Relaxed structures from a DFT study of CH3NCH2 adsorbed on Ni-terminated δ-Ni2Si(100) (axes b < a < c)

They can include metastable forms and reference structures, such as a clean host or a free molecule. Learned potentials proposed many of the starting structures, and made any amorphous part.

A slab (C2H5NNi48Si24), relaxed in rev-vdW-DF2 with the first 32 atoms held:
80
Lattice="10.2355 0 0 -0.551 10.2207 0 0 0 25" pbc="T T F"
Ni 0.311 1.679 6
Ni 7.85 4.234 6
Ni 5.154 6.789 6
Ni 2.457 9.344 6
Ni 4.737 0.949 6.646
Ni 2.041 3.504 6.646
Ni 9.58 6.059 6.646
Ni 6.883 8.614 6.646
Si 9.008 0.055 6.872
Si 6.311 2.61 6.872
Si 3.615 5.165 6.872
Si 0.918 7.72 6.872
Si 2.542 1.332 7.232
Si -0.155 3.887 7.232
Si 7.384 6.443 7.232
Si 4.687 8.998 7.232
Ni 8.507 2.226 7.459
Ni 5.81 4.782 7.459
Ni 3.114 7.337 7.459
Ni 0.417 9.892 7.459
Ni 6.777 0.401 8.104
Ni 4.081 2.956 8.104
Ni 1.384 5.511 8.104
Ni 8.923 8.067 8.104
Ni 0.762 2.154 8.508
Ni 8.3 4.709 8.508
Ni 5.604 7.264 8.508
Ni 2.907 9.819 8.508
Ni 9.268 0.329 9.154
Ni 6.571 2.884 9.154
Ni 3.874 5.439 9.154
Ni 1.178 7.994 9.154
Si 4.983 1.209 9.201
Si 2.292 3.79 9.39
Si 9.842 6.337 9.357
Si 7.153 8.879 9.382
Si 8.746 2.461 9.779
Si 6.033 5.032 9.781
Si 3.337 7.563 9.801
Si 0.629 10.129 9.804
Ni 2.764 1.582 9.884
Ni 0.081 4.143 9.938
Ni 7.625 6.693 9.939
Ni 4.924 9.236 9.888
Ni 1.804 5.942 10.548
Ni 9.33 8.509 10.547
Ni 7.24 0.775 10.575
Ni 4.441 3.434 10.571
Ni 0.375 1.76 11.024
Ni 7.92 4.308 11.032
Ni 5.221 6.846 11.03
Ni 2.439 9.33 11.099
Ni 4.691 0.916 11.369
Ni 9.585 6.068 11.59
Ni 6.819 8.641 11.649
Ni 2.078 3.443 11.661
Si 6.34 2.621 11.753
Si 2.539 1.269 12.194
Ni 8.522 2.209 12.215
Ni 5.793 4.783 12.223
Ni 3.122 7.238 12.234
Si 4.627 8.991 12.191
Ni 0.303 9.905 12.236
Si -0.14 3.893 12.27
Si 7.382 6.452 12.268
Si 0.882 7.693 12.298
Si 3.56 4.995 12.426
Si 8.264 10.21 12.448
Ni 1.358 5.49 12.92
Ni 8.892 8.041 12.92
Ni 6.493 0.596 12.989
Ni 4.33 2.718 13.007
N 5.295 1.43 14.356
H 3.393 10.014 14.512
H 6.293 3.276 14.615
C 5.362 2.727 14.766
C 4.403 0.562 15.148
H 3.611 1.147 15.643
H 4.73 3.039 15.607
H 5.012 0.057 15.915

A slab (C2H5NNi48Si24), relaxed in rev-vdW-DF2 with the first 32 atoms held:
80
Lattice="10.2355 0 0 -0.551 10.2207 0 0 0 25" pbc="T T F"
Ni 0.311 1.679 6
Ni 7.85 4.234 6
Ni 5.154 6.789 6
Ni 2.457 9.344 6
Ni 4.737 0.949 6.646
Ni 2.041 3.504 6.646
Ni 9.58 6.059 6.646
Ni 6.883 8.614 6.646
Si 9.008 0.055 6.872
Si 6.311 2.61 6.872
Si 3.615 5.165 6.872
Si 0.918 7.72 6.872
Si 2.542 1.332 7.232
Si -0.155 3.887 7.232
Si 7.384 6.443 7.232
Si 4.687 8.998 7.232
Ni 8.507 2.226 7.459
Ni 5.81 4.782 7.459
Ni 3.114 7.337 7.459
Ni 0.417 9.892 7.459
Ni 6.777 0.401 8.104
Ni 4.081 2.956 8.104
Ni 1.384 5.511 8.104
Ni 8.923 8.067 8.104
Ni 0.762 2.154 8.508
Ni 8.3 4.709 8.508
Ni 5.604 7.264 8.508
Ni 2.907 9.819 8.508
Ni 9.268 0.329 9.154
Ni 6.571 2.884 9.154
Ni 3.874 5.439 9.154
Ni 1.178 7.994 9.154
Si 4.992 1.226 9.322
Si 2.297 3.78 9.348
Si 9.842 6.331 9.346
Si 7.147 8.884 9.326
Si 8.727 2.457 9.793
Si 6.036 5.022 9.787
Si 3.338 7.574 9.792
Si 0.643 10.131 9.787
Ni 2.772 1.581 9.924
Ni 0.076 4.131 9.93
Ni 7.621 6.686 9.924
Ni 4.922 9.246 9.903
Ni 4.492 3.405 10.529
Ni 1.803 5.953 10.539
Ni 9.347 8.502 10.53
Ni 7.179 0.822 10.595
Ni 0.353 1.718 11.04
Ni 7.885 4.275 11.041
Ni 5.192 6.826 11.048
Ni 2.489 9.383 11.05
Ni 4.718 0.922 11.545
Ni 2.018 3.482 11.579
Ni 9.56 6.034 11.577
Ni 6.856 8.592 11.55
Ni 8.49 2.205 12.212
Si 6.248 2.535 12.206
Ni 5.779 4.75 12.222
Ni 3.089 7.308 12.224
Si 4.672 8.987 12.213
Ni 0.381 9.862 12.221
Si 8.377 10.204 12.233
Si 2.527 1.308 12.253
Si -0.169 3.873 12.264
Si 3.543 5.091 12.299
Si 7.364 6.424 12.252
Si 0.852 7.648 12.291
Ni 4.051 2.908 12.878
Ni 1.345 5.473 12.907
Ni 8.881 8.029 12.88
Ni 6.738 0.371 13.005
N 6.643 0.259 14.925
H 6.027 8.395 15.152
H 7.646 9.109 15.249
H 5.778 2.092 15.258
C 6.594 9.251 15.546
C 6.163 1.165 15.694
H 6.513 9.288 16.643
H 6.126 1.025 16.782

A slab (C2H5NNi48Si24), relaxed in rev-vdW-DF2 with the first 32 atoms held:
80
Lattice="10.2355 0 0 -0.551 10.2207 0 0 0 25" pbc="T T F"
Ni 0.311 1.679 6
Ni 7.85 4.234 6
Ni 5.154 6.789 6
Ni 2.457 9.344 6
Ni 4.737 0.949 6.646
Ni 2.041 3.504 6.646
Ni 9.58 6.059 6.646
Ni 6.883 8.614 6.646
Si 9.008 0.055 6.872
Si 6.311 2.61 6.872
Si 3.615 5.165 6.872
Si 0.918 7.72 6.872
Si 2.542 1.332 7.232
Si -0.155 3.887 7.232
Si 7.384 6.443 7.232
Si 4.687 8.998 7.232
Ni 8.507 2.226 7.459
Ni 5.81 4.782 7.459
Ni 3.114 7.337 7.459
Ni 0.417 9.892 7.459
Ni 6.777 0.401 8.104
Ni 4.081 2.956 8.104
Ni 1.384 5.511 8.104
Ni 8.923 8.067 8.104
Ni 0.762 2.154 8.508
Ni 8.3 4.709 8.508
Ni 5.604 7.264 8.508
Ni 2.907 9.819 8.508
Ni 9.268 0.329 9.154
Ni 6.571 2.884 9.154
Ni 3.874 5.439 9.154
Ni 1.178 7.994 9.154
Si 5.001 1.218 9.326
Si 2.296 3.781 9.323
Si 9.836 6.335 9.348
Si 7.145 8.886 9.347
Si 8.734 2.465 9.787
Si 6.03 5.012 9.793
Si 3.34 7.577 9.787
Si 0.642 10.129 9.792
Ni 2.776 1.58 9.904
Ni 0.076 4.136 9.924
Ni 7.615 6.686 9.93
Ni 4.924 9.241 9.924
Ni 7.201 0.837 10.53
Ni 1.796 5.96 10.529
Ni 9.342 8.508 10.539
Ni 4.482 3.378 10.595
Ni 7.891 4.273 11.04
Ni 5.189 6.83 11.041
Ni 2.495 9.381 11.048
Ni 0.344 1.718 11.05
Ni 4.71 0.926 11.55
Ni 2.021 3.477 11.546
Ni 9.556 6.037 11.579
Ni 6.863 8.59 11.577
Si 2.528 1.321 12.214
Ni 8.472 2.196 12.221
Si 6.233 2.539 12.228
Ni 5.793 4.761 12.213
Si 3.551 5.089 12.21
Ni 3.083 7.304 12.222
Ni 0.392 9.863 12.223
Si -0.169 3.864 12.254
Si 7.37 6.428 12.264
Si 0.847 7.647 12.297
Si 4.667 8.98 12.252
Si 8.391 10.202 12.291
Ni 6.735 0.364 12.879
Ni 1.353 5.464 12.878
Ni 8.884 8.028 12.906
Ni 4.044 2.925 13.005
N 3.93 2.819 14.925
H 4.095 0.741 15.158
H 2.864 4.548 15.226
H 5.619 1.633 15.298
C 4.551 1.655 15.563
C 3.339 3.672 15.677
H 4.434 1.684 16.659
H 3.297 3.536 16.765

A slab (C2H5NNi48Si24), relaxed in rev-vdW-DF2 with the first 32 atoms held:
80
Lattice="10.2355 0 0 -0.551 10.2207 0 0 0 25" pbc="T T F"
Ni 0.311 1.679 6
Ni 7.85 4.234 6
Ni 5.154 6.789 6
Ni 2.457 9.344 6
Ni 4.737 0.949 6.646
Ni 2.041 3.504 6.646
Ni 9.58 6.059 6.646
Ni 6.883 8.614 6.646
Si 9.008 0.055 6.872
Si 6.311 2.61 6.872
Si 3.615 5.165 6.872
Si 0.918 7.72 6.872
Si 2.542 1.332 7.232
Si -0.155 3.887 7.232
Si 7.384 6.443 7.232
Si 4.687 8.998 7.232
Ni 8.507 2.226 7.459
Ni 5.81 4.782 7.459
Ni 3.114 7.337 7.459
Ni 0.417 9.892 7.459
Ni 6.777 0.401 8.104
Ni 4.081 2.956 8.104
Ni 1.384 5.511 8.104
Ni 8.923 8.067 8.104
Ni 0.762 2.154 8.508
Ni 8.3 4.709 8.508
Ni 5.604 7.264 8.508
Ni 2.907 9.819 8.508
Ni 9.268 0.329 9.154
Ni 6.571 2.884 9.154
Ni 3.874 5.439 9.154
Ni 1.178 7.994 9.154
Si 2.289 3.772 9.235
Si 5.009 1.213 9.353
Si 9.831 6.341 9.361
Si 7.143 8.889 9.355
Si 8.726 2.462 9.797
Si 6.043 5.014 9.784
Si 3.338 7.582 9.776
Si 0.638 10.129 9.795
Ni 2.782 1.578 9.878
Ni 0.07 4.136 9.898
Ni 7.618 6.692 9.939
Ni 4.923 9.243 9.938
Ni 7.192 0.84 10.541
Ni 9.344 8.507 10.542
Ni 4.526 3.348 10.581
Ni 1.763 5.973 10.563
Ni 7.902 4.288 11.034
Ni 5.202 6.836 11.042
Ni 2.5 9.39 11.033
Ni 0.327 1.71 11.087
Ni 2.019 3.486 11.421
Ni 4.698 0.952 11.6
Ni 9.591 6.021 11.612
Ni 6.87 8.602 11.586
Si 3.608 5.146 11.912
Si 2.507 1.307 12.162
Ni 8.437 2.213 12.235
Si -0.172 3.847 12.218
Ni 5.812 4.752 12.225
Ni 3.087 7.329 12.211
Ni 0.396 9.842 12.235
Si 6.183 2.532 12.348
Si 7.386 6.432 12.269
Si 0.849 7.621 12.312
Si 4.673 8.996 12.267
Si 8.394 10.219 12.295
Ni 6.737 0.365 12.911
Ni 8.889 8.034 12.911
Ni 3.89 3.033 12.986
Ni 1.444 5.357 12.955
H 2.417 5.401 14.39
N 2.884 3.357 14.587
C 2.037 4.361 14.707
H 2.049 1.478 15.07
C 2.714 2.238 15.517
H 1.314 4.35 15.533
H 3.689 1.766 15.698
H 2.279 2.575 16.471

A slab (C2H5NNi48Si24), relaxed in rev-vdW-DF2 with the first 32 atoms held:
80
Lattice="10.2355 0 0 -0.551 10.2207 0 0 0 25" pbc="T T F"
Ni 0.311 1.679 6
Ni 7.85 4.234 6
Ni 5.154 6.789 6
Ni 2.457 9.344 6
Ni 4.737 0.949 6.646
Ni 2.041 3.504 6.646
Ni 9.58 6.059 6.646
Ni 6.883 8.614 6.646
Si 9.008 0.055 6.872
Si 6.311 2.61 6.872
Si 3.615 5.165 6.872
Si 0.918 7.72 6.872
Si 2.542 1.332 7.232
Si -0.155 3.887 7.232
Si 7.384 6.443 7.232
Si 4.687 8.998 7.232
Ni 8.507 2.226 7.459
Ni 5.81 4.782 7.459
Ni 3.114 7.337 7.459
Ni 0.417 9.892 7.459
Ni 6.777 0.401 8.104
Ni 4.081 2.956 8.104
Ni 1.384 5.511 8.104
Ni 8.923 8.067 8.104
Ni 0.762 2.154 8.508
Ni 8.3 4.709 8.508
Ni 5.604 7.264 8.508
Ni 2.907 9.819 8.508
Ni 9.268 0.329 9.154
Ni 6.571 2.884 9.154
Ni 3.874 5.439 9.154
Ni 1.178 7.994 9.154
Si 4.995 1.222 9.323
Si 2.299 3.776 9.318
Si 9.836 6.336 9.336
Si 7.144 8.884 9.338
Si 8.743 2.459 9.791
Si 6.029 5.013 9.799
Si 3.334 7.582 9.795
Si 0.641 10.129 9.783
Ni 2.777 1.581 9.929
Ni 0.073 4.138 9.906
Ni 7.609 6.68 9.919
Ni 4.921 9.244 9.91
Ni 7.197 0.837 10.528
Ni 1.794 5.947 10.527
Ni 9.324 8.496 10.526
Ni 4.495 3.394 10.571
Ni 7.876 4.25 11.048
Ni 0.38 1.733 11.066
Ni 5.178 6.809 11.05
Ni 2.492 9.406 11.082
Ni 4.701 0.956 11.543
Ni 2.047 3.482 11.541
Ni 9.539 6.028 11.558
Ni 6.853 8.576 11.565
Ni 8.505 2.172 12.222
Si 6.283 2.536 12.209
Si -0.162 3.866 12.227
Si 7.352 6.406 12.248
Ni 3.073 7.303 12.219
Si 4.665 8.981 12.215
Ni 0.35 9.842 12.188
Si 2.464 1.296 12.301
Ni 5.779 4.737 12.257
Si 3.555 5.094 12.271
Si 0.834 7.647 12.274
Si 8.366 10.172 12.3
Ni 6.728 0.358 12.876
Ni 1.331 5.483 12.865
Ni 8.87 7.999 12.899
Ni 4.099 2.916 13
N 2.986 1.653 14.087
H 3.114 9.884 14.332
H 2.094 3.544 14.483
C 2.982 2.926 14.642
C 3.548 0.577 14.926
H 4.526 0.873 15.337
H 3.486 3.026 15.608
H 2.841 0.382 15.748
